Relaxed structures from a DFT study of AlH adsorbed on Co(0001)

They can include metastable forms and reference structures, such as a clean host or a free molecule. Learned potentials proposed many of the starting structures, and made any amorphous part.

A slab (AlCo64H, net moment 103.1 μB), relaxed in rev-vdW-DF2 with the first 32 atoms held:
66
Lattice="9.913 0 0 -4.9565 8.5849 0 0 0 22.5" pbc="T T F"
Co 0 1.431 6
Co 2.478 1.431 6
Co 4.957 1.431 6
Co 7.435 1.431 6
Co -1.239 3.577 6
Co 1.239 3.577 6
Co 3.717 3.577 6
Co 6.196 3.577 6
Co -2.478 5.723 6
Co 0 5.723 6
Co 2.478 5.723 6
Co 4.957 5.723 6
Co -3.717 7.87 6
Co -1.239 7.87 6
Co 1.239 7.87 6
Co 3.717 7.87 6
Co 1.239 0.715 8.001
Co 3.717 0.715 8.001
Co 6.196 0.715 8.001
Co 8.674 0.715 8.001
Co 0 2.862 8.001
Co 2.478 2.862 8.001
Co 4.957 2.862 8.001
Co 7.435 2.862 8.001
Co -1.239 5.008 8.001
Co 1.239 5.008 8.001
Co 3.717 5.008 8.001
Co 6.196 5.008 8.001
Co -2.478 7.154 8.001
Co 0 7.154 8.001
Co 2.478 7.154 8.001
Co 4.957 7.154 8.001
Co 0.007 1.427 10.041
Co 4.963 1.427 10.041
Co 7.442 1.426 10.043
Co -1.231 3.574 10.043
Co 1.248 3.566 10.03
Co 3.721 3.565 10.03
Co 6.202 3.574 10.042
Co -2.471 5.72 10.041
Co 0.001 5.726 10.029
Co 2.484 5.72 10.042
Co 4.969 5.726 10.03
Co 1.237 7.867 10.029
Co 3.732 7.867 10.03
Co 2.484 1.428 10.052
Co -3.712 7.866 10.052
Co -1.232 7.866 10.053
Co 1.241 0.714 11.989
Co 3.723 0.714 11.989
Co 6.201 0.707 11.983
Co 8.677 0.708 11.984
Co 0.008 2.863 11.984
Co 2.482 2.882 12.006
Co 4.956 2.864 11.982
Co 7.439 2.86 11.98
Co -1.229 5.008 11.983
Co 1.221 4.992 11.974
Co 3.742 4.994 11.974
Co 6.193 5.007 11.982
Co -2.474 7.15 11.989
Co 0.024 7.14 12.005
Co 4.94 7.141 12.006
Co 2.483 7.178 11.974
Al 2.476 5.725 13.906
H 2.474 5.725 15.496

A slab (AlCo64H, net moment 103.3 μB), relaxed in rev-vdW-DF2 with the first 32 atoms held:
66
Lattice="9.913 0 0 -4.9565 8.5849 0 0 0 22.5" pbc="T T F"
Co 0 1.431 6
Co 2.478 1.431 6
Co 4.957 1.431 6
Co 7.435 1.431 6
Co -1.239 3.577 6
Co 1.239 3.577 6
Co 3.717 3.577 6
Co 6.196 3.577 6
Co -2.478 5.723 6
Co 0 5.723 6
Co 2.478 5.723 6
Co 4.957 5.723 6
Co -3.717 7.87 6
Co -1.239 7.87 6
Co 1.239 7.87 6
Co 3.717 7.87 6
Co 1.239 0.715 8.001
Co 3.717 0.715 8.001
Co 6.196 0.715 8.001
Co 8.674 0.715 8.001
Co 0 2.862 8.001
Co 2.478 2.862 8.001
Co 4.957 2.862 8.001
Co 7.435 2.862 8.001
Co -1.239 5.008 8.001
Co 1.239 5.008 8.001
Co 3.717 5.008 8.001
Co 6.196 5.008 8.001
Co -2.478 7.154 8.001
Co 0 7.154 8.001
Co 2.478 7.154 8.001
Co 4.957 7.154 8.001
Co 0.007 1.428 10.044
Co 2.487 1.428 10.044
Co 4.961 1.429 10.045
Co 7.439 1.428 10.044
Co -1.233 3.568 10.034
Co 1.248 3.574 10.044
Co 3.724 3.573 10.042
Co 6.2 3.574 10.045
Co -2.474 5.719 10.031
Co 0.008 5.718 10.032
Co 2.486 5.717 10.044
Co 4.963 5.717 10.044
Co -3.716 7.869 10.033
Co -1.233 7.868 10.031
Co 1.25 7.869 10.034
Co 3.723 7.865 10.044
Co 1.246 0.709 11.986
Co 3.721 0.692 12.002
Co 6.195 0.709 11.987
Co 8.678 0.713 11.986
Co 0.001 2.866 11.986
Co 2.482 2.859 11.981
Co 4.96 2.859 11.982
Co 7.44 2.865 11.987
Co -1.236 4.988 11.98
Co 1.224 5.016 12.001
Co 3.721 5.006 11.981
Co 6.218 5.016 12.002
Co -2.493 7.162 11.978
Co 0.019 7.162 11.98
Co 2.476 7.151 11.986
Co 4.966 7.152 11.986
Al -1.247 6.445 13.92
H -1.247 6.445 15.509

A slab (AlCo64H, net moment 103.3 μB), relaxed in rev-vdW-DF2 with the first 32 atoms held:
66
Lattice="9.913 0 0 -4.9565 8.5849 0 0 0 22.5" pbc="T T F"
Co 0 1.431 6
Co 2.478 1.431 6
Co 4.957 1.431 6
Co 7.435 1.431 6
Co -1.239 3.577 6
Co 1.239 3.577 6
Co 3.717 3.577 6
Co 6.196 3.577 6
Co -2.478 5.723 6
Co 0 5.723 6
Co 2.478 5.723 6
Co 4.957 5.723 6
Co -3.717 7.87 6
Co -1.239 7.87 6
Co 1.239 7.87 6
Co 3.717 7.87 6
Co 1.239 0.715 8.001
Co 3.717 0.715 8.001
Co 6.196 0.715 8.001
Co 8.674 0.715 8.001
Co 0 2.862 8.001
Co 2.478 2.862 8.001
Co 4.957 2.862 8.001
Co 7.435 2.862 8.001
Co -1.239 5.008 8.001
Co 1.239 5.008 8.001
Co 3.717 5.008 8.001
Co 6.196 5.008 8.001
Co -2.478 7.154 8.001
Co 0 7.154 8.001
Co 2.478 7.154 8.001
Co 4.957 7.154 8.001
Co 0.007 1.429 10.031
Co 2.49 1.429 10.033
Co 4.964 1.426 10.044
Co 7.437 1.429 10.033
Co -1.23 3.574 10.044
Co 1.245 3.575 10.044
Co 3.723 3.574 10.044
Co 6.204 3.574 10.044
Co -2.469 5.72 10.043
Co 0.008 5.719 10.041
Co 2.483 5.72 10.044
Co 4.964 5.714 10.033
Co -3.708 7.864 10.032
Co -1.231 7.863 10.043
Co 1.246 7.863 10.044
Co 3.722 7.865 10.031
Co 1.26 0.723 11.978
Co 3.717 0.712 11.986
Co 6.207 0.712 11.986
Co 8.663 0.722 11.98
Co 0.005 2.838 12.002
Co 2.479 2.854 11.986
Co 4.962 2.859 11.986
Co 7.443 2.853 11.986
Co -1.235 5.005 11.98
Co 1.244 5.005 11.981
Co 3.724 5.011 11.987
Co 6.199 5.01 11.986
Co 4.96 7.132 11.978
Co -2.492 7.162 12.001
Co 0.005 7.152 11.98
Co 2.502 7.162 12.002
Al -4.951 8.582 13.919
H -4.95 8.581 15.508
